Relaxed structures from a DFT study of the aqueous equilibrium [Sn(NH3)2(H2O)2]²⁺ ⇌ [Sn(NH3)2(OH)(H2O)]⁺ + H⁺

They can include metastable forms and fragments. Learned potentials proposed many of the starting structures.

A dissolved species (10 H, 2 N, 2 O and 1 Sn atoms, charge +2, singlet), relaxed in B3LYP-D4 in a continuum of water:
15
pbc="F F F"
Sn 1.179 -0.049 -0.438
N 0.03 -0.647 1.475
H 0.676 -0.947 2.213
H -0.614 -1.426 1.299
H -0.523 0.128 1.856
N -0.846 0.729 -1.223
H -1.034 0.364 -2.162
H -0.85 1.753 -1.289
H -1.641 0.46 -0.633
O 0.006 -2.145 -1.143
O 1.048 2.185 0.631
H 0.475 -2.944 -0.848
H -0.061 -2.236 -2.108
H 0.306 2.363 1.235
H 1.848 2.413 1.135

A dissolved species (8 H, 2 N, 1 O and 1 Sn atoms, charge +2, singlet), relaxed in B3LYP-D4 in a continuum of water:
12
pbc="F F F"
Sn 1.176 0.377 -0.886
N -0.125 -1.517 -0.708
H -0.984 -1.364 -0.169
H 0.388 -2.282 -0.255
H -0.405 -1.851 -1.637
N 0.886 0.492 1.391
H -0.097 0.406 1.674
H 1.23 1.388 1.754
H 1.408 -0.249 1.874
O -0.798 1.548 -0.868
H -1.096 1.896 -1.728
H -1.583 1.158 -0.443

A dissolved species (10 H, 2 N, 2 O and 1 Sn atoms, charge +2, singlet), relaxed in B3LYP-D4 in a continuum of water:
15
pbc="F F F"
Sn 1.186 0.167 0.544
N 0.443 -0.926 -1.343
H 0.486 -1.944 -1.226
H -0.523 -0.691 -1.595
H 1.029 -0.688 -2.15
N -1.011 0.758 0.944
H -1.254 0.599 1.928
H -1.682 0.226 0.38
H -1.17 1.752 0.748
O 0.964 1.984 -1.126
O 0.331 -1.967 1.469
H 0.094 2.13 -1.536
H -0.603 -2.195 1.324
H 1.237 2.852 -0.786
H 0.473 -2.057 2.426

A dissolved species (10 H, 2 N, 2 O and 1 Sn atoms, charge +2, singlet), relaxed in B3LYP-D4 in a continuum of water:
15
pbc="F F F"
Sn 1.079 0.663 0.31
N 0.666 -1.463 -0.48
H -0.332 -1.683 -0.567
H 1.085 -1.597 -1.406
H 1.076 -2.166 0.144
N -1.212 0.972 0.265
H -1.436 1.973 0.234
H -1.652 0.54 -0.555
H -1.666 0.584 1.099
O 0.519 -0.601 2.373
O 0.767 1.058 -2.119
H 0.929 1.979 -2.384
H -0.364 -1.004 2.437
H -0.079 0.816 -2.533
H 0.62 -0.072 3.183

A dissolved species with 12 outer waters (34 H, 2 N, 14 O and 1 Sn atoms, charge +2, singlet), relaxed in B3LYP-D4 in a continuum of water:
51
pbc="F F F"
Sn 3.093 -0.503 -0.264
N 1.994 -1.704 1.383
H 2.144 -2.711 1.28
H 0.982 -1.544 1.371
H 2.333 -1.43 2.309
N 1.06 0.183 -1.061
H 0.903 -0.128 -2.023
H 1.024 1.21 -1.054
H 0.274 -0.167 -0.493
O 2.498 -2.488 -1.558
O 2.46 1.265 1.3
H 2.407 -3.308 -1.01
H 1.648 -2.452 -2.066
H 1.567 1.155 1.718
H 3.121 1.359 2.034
O -1.228 -0.923 0.621
H -1.071 -1.857 0.353
H -1.876 -0.559 -0.029
O -5.392 3.489 0.258
H -5.48 3.204 1.182
H -5.556 4.446 0.286
O -2.861 0.189 -1.284
H -2.924 1.175 -1.122
H -3.775 -0.127 -1.346
O -0.665 -3.482 -0.308
H -0.493 -3.213 -1.246
H -1.449 -4.052 -0.341
O -1.336 -0.4 -3.478
H -0.783 0.377 -3.653
H -1.899 -0.148 -2.703
O -0.092 0.969 2.171
H -0.298 0.825 3.107
H -0.514 0.219 1.677
O 1.805 -4.732 -0.145
H 0.88 -4.403 -0.052
H 2.086 -4.986 0.747
O 0.061 -2.589 -2.783
H 0 -3.214 -3.521
H -0.439 -1.775 -3.069
O -0.88 3.287 0.942
H -0.656 2.481 1.471
H -1.016 3.997 1.588
O -2.925 2.825 -0.857
H -3.775 3.085 -0.434
H -2.228 3.017 -0.186
O 4.368 1.465 3.213
H 4.532 2.373 3.513
H 4.165 0.973 4.025
O 1.517 3.239 -0.522
H 2.03 2.714 0.123
H 0.66 3.377 -0.062

A dissolved species with 12 outer waters (36 H, 2 N, 15 O and 1 Sn atoms, charge +2, singlet), relaxed in B3LYP-D4 in a continuum of water:
54
pbc="F F F"
Sn -1.645 -1.107 0.468
N 0.3 0.029 0.064
H 0.934 -0.506 -0.533
H 0.793 0.219 0.939
H 0.144 0.932 -0.4
N -2.772 0.625 -0.654
H -2.136 1.257 -1.148
H -3.393 0.216 -1.357
H -3.351 1.201 -0.032
O -1.431 0.716 2.223
O 0.7 -2.855 1.037
O -1.28 -1.643 -1.909
H -0.666 0.482 2.812
H -2.254 0.766 2.775
H 0.525 -3.58 1.656
H 1.446 -2.338 1.43
H -0.935 -0.862 -2.411
H -0.537 -2.302 -1.927
O -1.392 3.143 0.974
H -1.291 2.29 1.469
H -0.961 3.815 1.524
O 0.779 0.001 3.622
H 1.493 -0.374 3.054
H 1.198 0.725 4.111
O 2.212 -0.917 -2.463
H 1.46 -0.364 -2.765
H 1.806 -1.787 -2.237
O 1.264 -5.757 -2.665
H 0.599 -6.396 -2.361
H 2.114 -6.157 -2.42
O 0.9 -3.209 -1.661
H 0.902 -3.223 -0.674
H 1.034 -4.134 -1.973
O -4.116 2.748 1.214
H -4.712 3.508 1.137
H -3.202 3.105 1.124
O 2.56 3.327 -1.142
H 2.882 3.234 -0.232
H 3.141 2.753 -1.666
O 2.669 -1.208 1.979
H 3.42 -1.604 2.445
H 3.05 -0.774 1.169
O -0.133 2.717 -1.467
H 0.813 2.954 -1.332
H -0.586 2.936 -0.619
O 3.65 -0.052 -0.281
H 3.134 -0.334 -1.08
H 3.522 0.908 -0.23
O -3.884 1.013 3.319
H -4.09 1.704 2.643
H -3.954 1.463 4.175
O -0.141 0.539 -3.122
H -0.369 0.796 -4.028
H -0.213 1.359 -2.575

A dissolved species (7 H, 2 N, 1 O and 1 Sn atoms, charge +1, singlet), relaxed in B3LYP-D4 in a continuum of water:
11
pbc="F F F"
Sn -1.112 -0.832 -0.42
N 0.042 -0.439 1.565
H -0.582 -0.543 2.372
H 0.424 0.512 1.6
H 0.822 -1.091 1.705
N 0.904 -0.115 -1.346
H 1.675 -0.767 -1.17
H 1.185 0.8 -0.978
H 0.819 -0.018 -2.363
O -1.628 1.182 -0.348
H -2.551 1.313 -0.617

A dissolved species (9 H, 2 N, 2 O and 1 Sn atoms, charge +1, singlet), relaxed in B3LYP-D4 in a continuum of water:
14
pbc="F F F"
Sn -0.192 0.829 -0.848
N 2.173 0.566 -0.719
H 2.471 0.229 0.201
H 2.54 -0.086 -1.419
H 2.641 1.464 -0.876
N -0.08 -1.387 -0.083
H 0.491 -1.991 -0.682
H -1.014 -1.804 -0.033
H 0.319 -1.425 0.861
O -2.718 0.421 0.256
O 0.089 1.49 1.112
H -0.729 1.873 1.465
H -3.299 -0.099 -0.322
H -2.691 -0.079 1.088

A dissolved species (7 H, 2 N, 1 O and 1 Sn atoms, charge +1, singlet), relaxed in B3LYP-D4 in a continuum of water:
11
pbc="F F F"
Sn -0.309 -1.324 0.786
N 1.223 0.435 0.956
H 2.119 0.097 1.321
H 0.897 1.17 1.593
H 1.413 0.877 0.051
N -1.536 0.285 -0.391
H -2.347 -0.147 -0.845
H -1.892 1.026 0.222
H -0.984 0.736 -1.128
O 0.582 -1.938 -0.983
H 0.833 -1.217 -1.582

A dissolved species (7 H, 2 N, 1 O and 1 Sn atoms, charge +1, singlet), relaxed in B3LYP-D4 in a continuum of water:
11
pbc="F F F"
Sn -0.433 -1.262 -0.834
N 0.009 -0.771 1.411
H -0.209 0.203 1.644
H -0.559 -1.363 2.026
H 0.99 -0.934 1.659
N 0.915 0.621 -1.167
H 0.911 0.899 -2.154
H 1.892 0.448 -0.908
H 0.594 1.431 -0.625
O -2.116 -0.053 -0.767
H -1.994 0.782 -0.288

A dissolved species with 12 outer waters (33 H, 2 N, 14 O and 1 Sn atoms, charge +1, singlet), relaxed in B3LYP-D4 in a continuum of water:
50
pbc="F F F"
Sn 0.442 1.546 -1.141
N 2.787 1.156 -0.761
H 2.971 0.675 0.124
H 3.2 0.592 -1.509
H 3.301 2.041 -0.733
N 0.41 -0.686 -0.579
H 0.785 -1.254 -1.343
H -0.549 -1.005 -0.428
H 0.948 -0.929 0.265
O -2.278 0.98 -0.713
O 0.405 2.046 0.905
H -0.207 2.802 1.066
H -2.453 0.321 -1.426
H -2.418 0.486 0.13
O 2.598 2.539 2.325
H 3.097 3.236 1.874
H 1.786 2.386 1.758
O 3.914 0.172 2.485
H 3.482 1.064 2.412
H 4.644 0.189 1.848
O -1.328 4.218 1.302
H -2.008 4.039 0.606
H -1.805 4.148 2.143
O -3.027 3.571 -0.745
H -3.974 3.656 -0.562
H -2.849 2.596 -0.77
O -2.455 -2.647 -0.274
H -2.526 -2.137 -1.113
H -2.508 -1.963 0.432
O 1.055 -3.329 -2.641
H 2.008 -3.221 -2.502
H 0.685 -3.56 -1.75
O -2.549 -1.036 -2.556
H -1.716 -1.118 -3.093
H -3.283 -1.101 -3.186
O -0.225 -1.275 -3.916
H 0.301 -0.472 -3.78
H 0.281 -1.996 -3.463
O -0.196 0.13 2.684
H 0.021 0.864 2.043
H 0.498 -0.543 2.507
O 1.894 -1.531 1.867
H 2.058 -2.41 2.24
H 2.686 -0.98 2.097
O -0.057 -3.94 -0.206
H 0.471 -3.508 0.483
H -0.924 -3.455 -0.203
O -2.507 -0.561 1.556
H -3.227 -0.446 2.194
H -1.66 -0.353 2.047

A dissolved species with 12 outer waters (31 H, 2 N, 13 O and 1 Sn atoms, charge +1, singlet), relaxed in B3LYP-D4 in a continuum of water:
47
pbc="F F F"
Sn -1.306 -2.48 -1.513
N -0.197 -2.314 0.522
H -0.854 -1.883 1.19
H 0.632 -1.716 0.471
H 0.096 -3.22 0.896
N 0.784 -2.361 -2.444
H 1.285 -3.238 -2.231
H 1.361 -1.591 -2.074
H 0.732 -2.26 -3.461
O -1.285 -0.385 -1.58
H -2.105 0.007 -1.203
O 0.483 1.014 -0.146
H -0.177 0.434 -0.621
H 0.288 0.931 0.817
O -1.446 3.041 -0.32
H -0.677 2.426 -0.319
H -1.539 3.322 -1.262
O 2.571 -0.448 -0.976
H 3.302 0.12 -1.262
H 1.871 0.162 -0.618
O 2.116 -4.686 -1.087
H 2.492 -4.004 -0.477
H 1.381 -5.081 -0.593
O -0.231 1.089 2.518
H 0.406 0.966 3.26
H -0.584 2.009 2.585
O -1.64 3.48 -3.029
H -1.172 2.649 -3.301
H -1.099 4.202 -3.381
O 1.575 0.704 4.576
H 1.327 -0.033 5.157
H 2.457 0.466 4.248
O 3.223 -2.686 0.454
H 2.988 -1.841 -0.005
H 2.832 -2.612 1.337
O -3.305 0.92 -0.091
H -3.005 0.404 0.691
H -2.728 1.716 -0.105
O -0.427 1.085 -3.631
H 0.529 1.169 -3.497
H -0.741 0.509 -2.878
O -1.407 3.587 2.368
H -1.457 3.575 1.383
H -0.85 4.349 2.584
O -2.226 -0.641 1.985
H -1.517 -0.018 2.293
H -2.757 -0.839 2.77

A dissolved species with 12 outer waters (35 H, 2 N, 15 O and 1 Sn atoms, charge +1, singlet), relaxed in B3LYP-D4 in a continuum of water:
53
pbc="F F F"
Sn -0.3 -0.202 -0.155
N 1.987 -0.132 0.173
H 2.241 -0.209 1.168
H 2.398 -0.93 -0.324
H 2.397 0.723 -0.21
N -0.188 -1.918 1.417
H -0.228 -2.829 0.947
H -0.987 -1.86 2.058
H 0.663 -1.881 1.988
O -3.607 -0.855 1.18
O -0.45 1.167 1.466
H -1.338 1.578 1.406
H -3.259 -1.487 0.51
H -3.161 -1.079 2.027
O 0.636 3.11 -1.467
H 0.912 3.153 -0.522
H -0.333 2.933 -1.454
O 3.062 2.577 -5.162
H 2.332 2.594 -5.801
H 3.316 3.508 -5.063
O 2.277 1.363 -2.762
H 2.538 1.826 -3.589
H 1.653 1.979 -2.302
O 1.354 3.111 1.23
H 2.226 2.71 1.361
H 0.701 2.37 1.384
O -2.107 2.644 -1.56
H -2.522 2.356 -0.711
H -2.583 3.449 -1.812
O -0.4 -4 -0.736
H 0.438 -3.598 -1.085
H -0.432 -4.899 -1.095
O -2.4 -1.259 3.656
H -1.597 -0.722 3.869
H -2.291 -2.096 4.131
O -2.795 -2.619 -0.83
H -2.79 -2.1 -1.648
H -1.925 -3.087 -0.827
O -0.146 0.288 3.906
H -0.163 1.033 4.525
H -0.271 0.685 2.985
O 1.138 -0.979 -3.436
H 1.521 -0.093 -3.186
H 0.178 -0.866 -3.358
O 2.224 -0.822 3.067
H 1.462 -0.398 3.527
H 2.911 -0.933 3.741
O 1.888 -2.743 -1.525
H 1.637 -2.115 -2.254
H 2.552 -3.332 -1.913
O -3.141 1.787 0.847
H -3.857 2.276 1.277
H -3.37 0.822 0.936
